Relaxed structures from a DFT study of Si2Cl6 adsorbed on bare α-Al2O3(0001)

They can include metastable forms and reference structures, such as a clean host or a free molecule. Learned potentials proposed many of the starting structures, and made any amorphous part.

A slab (Al56Cl6O84Si2), relaxed in r2SCAN+rVV10 with the first 35 atoms held:
148
Lattice="12.5758 0 0 -6.2879 10.891 0 0 0 28" pbc="T T F"
Al 0.001 0 5
Al 8.085 1.556 5
Al 3.594 3.112 5
Al -0.897 4.668 5
Al 7.187 6.224 5
Al 2.696 7.78 5
Al -1.796 9.335 5
O 11.002 0.59 5.137
O 1.299 1.069 5.137
O 3.871 1.453 5.137
O 6.511 2.146 5.137
O 9.383 2.625 5.137
O -0.621 3.009 5.137
O 2.019 3.702 5.137
O 4.892 4.181 5.137
O 7.464 4.565 5.137
O -2.472 5.258 5.137
O 0.401 5.737 5.137
O 2.972 6.121 5.137
O 5.612 6.814 5.137
O -4.091 7.293 5.137
O -1.519 7.677 5.137
O 1.121 8.369 5.137
O 3.994 8.848 5.137
O 6.565 9.233 5.137
O -3.37 9.925 5.137
O -0.498 10.404 5.137
O 2.074 10.789 5.137
Al 5.391 1.038 6.002
Al 0.899 2.594 6.002
Al 8.984 4.149 6.002
Al 4.492 5.705 6.002
Al 0.001 7.261 6.002
Al -4.49 8.817 6.002
Al 3.594 10.373 6.002
Al 2.696 0.52 6.283
Al 10.779 2.073 6.285
Al 6.289 3.631 6.285
Al 1.799 5.187 6.284
Al -2.695 6.742 6.284
Al 5.39 8.298 6.284
Al 0.9 9.854 6.283
O 4.275 0.062 7.282
O 6.79 0.561 7.28
O 9.594 0.934 7.282
O -0.211 1.621 7.279
O 2.303 2.119 7.284
O 5.103 2.487 7.28
O 7.871 3.171 7.286
O 10.385 3.671 7.285
O 0.61 4.048 7.286
O 3.377 4.728 7.281
O 5.895 5.226 7.281
O 8.696 5.601 7.284
O -1.114 6.284 7.284
O 1.398 6.785 7.278
O 4.206 7.154 7.276
O 6.976 7.843 7.279
O -3.088 8.341 7.283
O -0.289 8.713 7.282
O 2.478 9.397 7.279
O 4.996 9.896 7.279
O -4.778 10.271 7.282
Al -0.002 0.003 8.173
Al 8.084 1.549 8.18
Al 3.6 3.114 8.178
Al -0.899 4.668 8.181
Al 7.184 6.225 8.175
Al 2.7 7.776 8.167
Al -1.796 9.338 8.176
Al 5.39 1.039 8.579
Al 0.902 2.596 8.579
Al 8.981 4.144 8.582
Al 4.492 5.704 8.599
Al 0.001 7.262 8.575
Al -4.491 8.817 8.579
Al 3.595 10.371 8.597
O 8.365 0.108 9.469
O 11.185 0.483 9.464
O 1.117 0.984 9.484
O 3.887 1.658 9.485
O 6.678 2.028 9.488
O 9.2 2.529 9.489
O -0.602 3.214 9.489
O 2.19 3.59 9.487
O 4.706 4.076 9.467
O 7.477 4.769 9.482
O -2.302 5.138 9.484
O 0.215 5.652 9.49
O 2.973 6.332 9.462
O 5.795 6.705 9.465
O 8.301 7.204 9.483
O -1.505 7.879 9.483
O 1.287 8.255 9.479
O 3.808 8.742 9.46
O 6.581 9.438 9.477
O -3.199 9.81 9.48
O -0.684 10.315 9.479
Al 2.696 0.523 10.479
Al 10.777 2.057 10.484
Al 6.283 3.636 10.478
Al 1.813 5.195 10.477
Al -2.7 6.74 10.48
Al 5.38 8.293 10.467
Al 0.909 9.856 10.47
Al 2.707 7.78 10.739
Al 6.279 10.887 10.75
Al 8.092 1.544 10.766
Al 3.601 3.129 10.762
Al -0.898 4.662 10.764
Al 7.172 6.224 10.756
Al -1.799 9.337 10.756
O 6.967 0.44 11.632
O 9.608 1.111 11.632
O -0.402 1.516 11.628
O 2.482 2.01 11.624
O 5.114 2.704 11.633
O 7.684 3.073 11.626
O -2.018 3.55 11.627
O 0.628 4.255 11.628
O 3.208 4.655 11.623
O 6.053 5.12 11.616
O 8.698 5.808 11.623
O -1.302 6.186 11.628
O 1.586 6.68 11.626
O 4.212 7.358 11.616
O 6.778 7.746 11.629
O -2.916 8.227 11.623
O -0.277 8.922 11.61
O 2.303 9.302 11.611
O 5.158 9.781 11.597
O -4.773 10.478 11.62
O -2.197 10.859 11.625
Al 5.391 1.041 11.711
Al 0.9 2.589 11.7
Al 8.981 4.147 11.728
Al 0 7.259 11.687
Al -4.495 8.816 11.721
Al 4.497 5.715 11.944
Al 3.596 10.352 11.925
Cl 4.75 5.864 14.434
Cl 3.982 9.774 14.446
Cl 0.712 9.028 14.511
Cl 1.451 5.301 14.565
Si 2.956 6.344 15.388
Si 2.492 8.668 15.373
Cl 3.266 5.779 17.314
Cl 2.486 9.298 17.306

A slab (Al56Cl6O84Si2), relaxed in r2SCAN+rVV10 with the first 35 atoms held:
148
Lattice="12.5758 0 0 -6.2879 10.891 0 0 0 28" pbc="T T F"
Al 0.001 0 5
Al 8.085 1.556 5
Al 3.594 3.112 5
Al -0.897 4.668 5
Al 7.187 6.224 5
Al 2.696 7.78 5
Al -1.796 9.335 5
O 11.002 0.59 5.137
O 1.299 1.069 5.137
O 3.871 1.453 5.137
O 6.511 2.146 5.137
O 9.383 2.625 5.137
O -0.621 3.009 5.137
O 2.019 3.702 5.137
O 4.892 4.181 5.137
O 7.464 4.565 5.137
O -2.472 5.258 5.137
O 0.401 5.737 5.137
O 2.972 6.121 5.137
O 5.612 6.814 5.137
O -4.091 7.293 5.137
O -1.519 7.677 5.137
O 1.121 8.369 5.137
O 3.994 8.848 5.137
O 6.565 9.233 5.137
O -3.37 9.925 5.137
O -0.498 10.404 5.137
O 2.074 10.789 5.137
Al 5.391 1.038 6.002
Al 0.899 2.594 6.002
Al 8.984 4.149 6.002
Al 4.492 5.705 6.002
Al 0.001 7.261 6.002
Al -4.49 8.817 6.002
Al 3.594 10.373 6.002
Al 2.696 0.52 6.284
Al 10.781 2.075 6.285
Al 6.288 3.63 6.284
Al 1.797 5.185 6.284
Al -2.694 6.742 6.283
Al 5.391 8.299 6.284
Al 0.898 9.855 6.284
O 4.276 0.061 7.28
O 6.793 0.56 7.282
O 9.592 0.934 7.286
O -0.218 1.618 7.281
O 2.297 2.117 7.276
O 5.103 2.491 7.279
O 7.871 3.176 7.28
O 10.382 3.673 7.279
O 0.61 4.047 7.28
O 3.38 4.733 7.278
O 5.895 5.23 7.282
O 8.695 5.604 7.283
O -1.113 6.283 7.282
O 1.404 6.784 7.284
O 4.204 7.16 7.284
O 6.971 7.841 7.283
O -3.087 8.339 7.282
O -0.285 8.71 7.279
O 2.48 9.397 7.285
O 4.996 9.896 7.285
O -4.779 10.265 7.279
Al 0.005 0.003 8.175
Al 8.081 1.561 8.179
Al 3.59 3.111 8.169
Al -0.899 4.663 8.176
Al 7.187 6.223 8.178
Al 2.696 7.78 8.18
Al -1.791 9.336 8.171
Al 5.39 1.039 8.596
Al 0.898 2.595 8.598
Al 8.983 4.149 8.58
Al 4.492 5.704 8.579
Al 0.002 7.257 8.578
Al -4.49 8.817 8.575
Al 3.592 10.377 8.58
O 8.374 0.103 9.491
O 11.172 0.476 9.486
O 1.112 0.965 9.464
O 3.87 1.665 9.459
O 6.694 2.036 9.466
O 9.199 2.538 9.486
O -0.62 3.222 9.467
O 2.2 3.594 9.464
O 4.708 4.093 9.476
O 7.477 4.772 9.481
O -2.303 5.143 9.481
O 0.217 5.645 9.482
O 2.988 6.327 9.484
O 5.782 6.699 9.483
O 8.298 7.203 9.482
O -1.502 7.878 9.478
O 1.289 8.253 9.487
O 3.807 8.762 9.486
O 6.584 9.435 9.487
O -3.201 9.81 9.478
O -0.683 10.301 9.467
Al 2.698 0.531 10.462
Al 10.788 2.081 10.481
Al 6.283 3.621 10.47
Al 1.797 5.171 10.476
Al -2.69 6.738 10.472
Al 5.39 8.3 10.479
Al 0.886 9.863 10.484
Al 3.588 3.102 10.744
Al -1.793 9.346 10.747
Al 0.009 0.016 10.755
Al 8.072 1.557 10.764
Al -0.889 4.656 10.757
Al 7.185 6.219 10.762
Al 2.691 7.779 10.763
O 6.941 0.458 11.63
O 9.602 1.147 11.626
O -0.382 1.536 11.622
O 2.468 2 11.614
O 5.113 2.686 11.595
O 7.679 3.08 11.631
O -2.013 3.559 11.632
O 0.628 4.236 11.615
O 3.192 4.623 11.628
O 6.065 5.11 11.623
O 8.707 5.809 11.624
O -1.296 6.184 11.623
O 1.577 6.663 11.625
O 4.214 7.366 11.626
O 6.784 7.746 11.627
O -2.911 8.225 11.606
O -0.283 8.922 11.63
O 2.288 9.306 11.626
O 5.174 9.791 11.624
O -4.759 10.484 11.626
O -2.194 10.867 11.611
Al 8.984 4.147 11.727
Al 4.488 5.702 11.719
Al 0.001 7.259 11.71
Al -4.49 8.817 11.692
Al 3.591 10.376 11.706
Al 5.374 1.043 11.922
Al 0.909 2.594 11.941
Cl 4.883 1.506 14.436
Cl 1.108 2.814 14.427
Cl -2.605 9.252 14.499
Cl 6.381 10.504 14.55
Si 3.575 0.181 15.348
Si 1.337 0.964 15.366
Cl 4.192 0.083 17.284
Cl 0.822 1.334 17.296

A slab (Al56Cl6O84Si2), relaxed in r2SCAN+rVV10 with the first 35 atoms held:
148
Lattice="12.5758 0 0 -6.2879 10.891 0 0 0 28" pbc="T T F"
Al 0.001 0 5
Al 8.085 1.556 5
Al 3.594 3.112 5
Al -0.897 4.668 5
Al 7.187 6.224 5
Al 2.696 7.78 5
Al -1.796 9.335 5
O 11.002 0.59 5.137
O 1.299 1.069 5.137
O 3.871 1.453 5.137
O 6.511 2.146 5.137
O 9.383 2.625 5.137
O -0.621 3.009 5.137
O 2.019 3.702 5.137
O 4.892 4.181 5.137
O 7.464 4.565 5.137
O -2.472 5.258 5.137
O 0.401 5.737 5.137
O 2.972 6.121 5.137
O 5.612 6.814 5.137
O -4.091 7.293 5.137
O -1.519 7.677 5.137
O 1.121 8.369 5.137
O 3.994 8.848 5.137
O 6.565 9.233 5.137
O -3.37 9.925 5.137
O -0.498 10.404 5.137
O 2.074 10.789 5.137
Al 5.391 1.038 6.002
Al 0.899 2.594 6.002
Al 8.984 4.149 6.002
Al 4.492 5.705 6.002
Al 0.001 7.261 6.002
Al -4.49 8.817 6.002
Al 3.594 10.373 6.002
Al 2.694 0.518 6.28
Al 10.781 2.075 6.286
Al 6.291 3.631 6.286
Al 1.795 5.189 6.285
Al -2.695 6.74 6.278
Al 5.39 8.299 6.282
Al 0.902 9.856 6.283
O 4.276 0.071 7.285
O 6.793 0.565 7.282
O 9.594 0.938 7.284
O -0.21 1.618 7.284
O 2.3 2.122 7.285
O 5.096 2.488 7.295
O 7.868 3.176 7.28
O 10.382 3.676 7.272
O 0.624 4.048 7.29
O 3.371 4.734 7.291
O 5.888 5.229 7.287
O 8.693 5.596 7.276
O -1.108 6.285 7.275
O 1.409 6.789 7.283
O 4.204 7.159 7.287
O 6.967 7.835 7.279
O -3.087 8.327 7.261
O -0.279 8.711 7.27
O 2.482 9.402 7.284
O 4.993 9.897 7.277
O -4.779 10.266 7.271
Al -1.786 9.319 8.145
Al 8.085 1.565 8.18
Al 3.584 3.119 8.157
Al -0.9 4.668 8.165
Al 7.19 6.213 8.183
Al 2.698 7.789 8.184
Al 6.288 10.884 8.166
Al 5.398 1.038 8.603
Al 0.888 2.605 8.622
Al 8.983 4.156 8.585
Al 4.495 5.724 8.592
Al 0.013 7.26 8.583
Al -4.508 8.782 8.576
Al 3.599 10.385 8.585
O -0.633 3.241 9.443
O -3.178 9.768 9.389
O 8.376 0.116 9.482
O 11.191 0.494 9.471
O 1.152 0.976 9.466
O 3.818 1.678 9.507
O 6.684 2.047 9.473
O 9.198 2.545 9.483
O 4.711 4.09 9.471
O 7.472 4.771 9.485
O -2.303 5.158 9.473
O 0.227 5.65 9.47
O 2.988 6.332 9.495
O 5.789 6.715 9.493
O 8.298 7.177 9.454
O -1.494 7.883 9.464
O 1.299 8.266 9.485
O 3.819 8.771 9.487
O 6.586 9.462 9.462
O -0.68 10.3 9.454
O 2.202 3.557 9.55
Al 2.708 0.38 10.269
Al 10.803 2.095 10.462
Al 6.297 3.634 10.482
Al 1.783 5.187 10.508
Al -2.702 6.762 10.465
Al 5.425 8.334 10.487
Al 0.896 9.876 10.479
Al 3.627 3.179 10.72
Al -0.893 4.688 10.73
Al -1.784 9.341 10.726
Al 0.035 0.054 10.759
Al 8.078 1.565 10.765
Al 7.197 6.258 10.771
Al 2.706 7.797 10.765
O 4.051 0.031 11.498
O 6.936 0.467 11.612
O 9.615 1.161 11.617
O -0.346 1.584 11.574
O 5.072 2.677 11.611
O 7.681 3.091 11.635
O -1.999 3.576 11.626
O 0.614 4.268 11.592
O 3.208 4.651 11.634
O 6.065 5.131 11.625
O 8.712 5.818 11.63
O -1.299 6.214 11.606
O 1.581 6.693 11.635
O 4.233 7.397 11.638
O 6.835 7.804 11.627
O -2.933 8.26 11.562
O -0.287 8.943 11.633
O 2.303 9.329 11.624
O 5.199 9.825 11.619
O -4.713 10.524 11.586
Al 3.611 10.393 11.743
Al 8.992 4.157 11.76
Al 4.498 5.738 11.785
Al 0 7.279 11.765
Al 5.37 1.027 11.968
Al -4.46 8.87 12.009
Al 0.571 2.77 12.401
O 2.343 2.212 12.5
Si 2.795 1.849 13.999
Cl 4.795 0.956 14.219
Cl -3.829 9.106 14.354
Cl 0.051 2.954 14.495
Cl 5.924 10.58 14.748
Si 1.603 0.062 15.004
Cl 3.199 3.44 15.201
Cl 2.057 0.142 16.983

A slab (Al56Cl6O84Si2), relaxed in r2SCAN+rVV10 with the first 35 atoms held:
148
Lattice="12.5758 0 0 -6.2879 10.891 0 0 0 28" pbc="T T F"
Al 0.001 0 5
Al 8.085 1.556 5
Al 3.594 3.112 5
Al -0.897 4.668 5
Al 7.187 6.224 5
Al 2.696 7.78 5
Al -1.796 9.335 5
O 11.002 0.59 5.137
O 1.299 1.069 5.137
O 3.871 1.453 5.137
O 6.511 2.146 5.137
O 9.383 2.625 5.137
O -0.621 3.009 5.137
O 2.019 3.702 5.137
O 4.892 4.181 5.137
O 7.464 4.565 5.137
O -2.472 5.258 5.137
O 0.401 5.737 5.137
O 2.972 6.121 5.137
O 5.612 6.814 5.137
O -4.091 7.293 5.137
O -1.519 7.677 5.137
O 1.121 8.369 5.137
O 3.994 8.848 5.137
O 6.565 9.233 5.137
O -3.37 9.925 5.137
O -0.498 10.404 5.137
O 2.074 10.789 5.137
Al 5.391 1.038 6.002
Al 0.899 2.594 6.002
Al 8.984 4.149 6.002
Al 4.492 5.705 6.002
Al 0.001 7.261 6.002
Al -4.49 8.817 6.002
Al 3.594 10.373 6.002
Al 2.7 0.52 6.279
Al 10.777 2.079 6.284
Al 6.289 3.629 6.287
Al 1.794 5.183 6.283
Al -2.691 6.742 6.283
Al 5.391 8.297 6.276
Al 0.898 9.857 6.283
O 4.287 0.065 7.267
O 6.795 0.566 7.276
O 9.598 0.936 7.289
O -0.226 1.624 7.278
O 2.297 2.116 7.272
O 5.103 2.488 7.271
O 7.871 3.177 7.291
O 10.381 3.671 7.289
O 0.6 4.045 7.286
O 3.374 4.735 7.284
O 5.893 5.232 7.282
O 8.702 5.602 7.283
O -1.112 6.283 7.284
O 1.401 6.772 7.28
O 4.205 7.157 7.287
O 6.973 7.842 7.281
O -3.085 8.333 7.279
O -0.282 8.709 7.278
O 2.481 9.398 7.283
O 4.992 9.898 7.284
O -4.773 10.271 7.269
Al 0.007 0.017 8.143
Al 8.078 1.558 8.186
Al 3.593 3.104 8.166
Al -0.908 4.668 8.189
Al 7.204 6.218 8.156
Al 2.678 7.77 8.157
Al -1.783 9.343 8.167
Al 5.399 1.041 8.584
Al 0.888 2.604 8.588
Al 8.982 4.141 8.613
Al 4.481 5.674 8.604
Al -0.008 7.254 8.591
Al -4.444 8.822 8.594
Al 3.574 10.399 8.598
O 1.105 0.976 9.446
O 4.71 4.059 9.445
O 6.573 9.459 9.412
O -3.152 9.83 9.419
O 8.357 0.117 9.459
O 11.183 0.434 9.521
O 3.882 1.655 9.464
O 6.68 2.038 9.489
O 9.204 2.513 9.496
O -0.626 3.202 9.503
O 2.186 3.59 9.456
O 7.452 4.786 9.476
O -2.304 5.151 9.49
O 0.217 5.641 9.493
O 3.015 6.359 9.514
O 5.793 6.718 9.46
O 8.26 7.207 9.5
O -1.513 7.879 9.474
O 1.304 8.244 9.46
O 3.811 8.732 9.455
O -0.665 10.312 9.47
Al 5.411 8.327 10.116
Al 2.709 0.502 10.434
Al 10.766 2.048 10.519
Al 6.268 3.652 10.485
Al 1.802 5.176 10.483
Al -2.718 6.766 10.498
Al 0.913 9.855 10.457
Al 3.588 3.112 10.733
Al 7.161 6.223 10.75
Al -1.796 9.336 10.741
Al -6.251 10.887 10.725
Al 8.097 1.552 10.772
Al -0.924 4.661 10.777
Al 2.704 7.77 10.752
O 3.192 4.638 11.55
O 2.329 9.306 11.537
O -4.725 10.405 11.471
O 6.973 0.444 11.636
O -0.392 1.476 11.648
O 2.463 1.99 11.591
O 5.103 2.709 11.629
O 7.681 3.093 11.623
O 0.607 4.237 11.631
O 5.988 5.182 11.603
O 8.669 5.821 11.622
O -1.306 6.199 11.638
O 1.602 6.677 11.639
O -2.944 8.265 11.59
O -0.265 8.91 11.603
O -2.185 10.861 11.617
O 9.611 1.079 11.657
O 10.519 3.557 11.655
O 6.78 7.881 11.7
O 5.133 9.642 11.668
Al 5.397 1.047 11.772
Al 0.895 2.579 11.796
Al 0.011 7.253 11.782
O 4.35 7.354 11.845
Al 8.953 4.172 11.91
Al 3.515 10.353 12.164
Al 4.429 5.551 12.274
Al -4.371 8.921 12.278
Si 5.481 8.29 12.8
Cl 6.834 9.86 14
Cl 3.787 9.321 14.153
Cl -3.971 7.455 14.273
Cl 3.991 5.595 14.394
Cl 7.085 4.807 14.55
Si 6.513 6.825 14.538
Cl 6.084 7.359 16.454
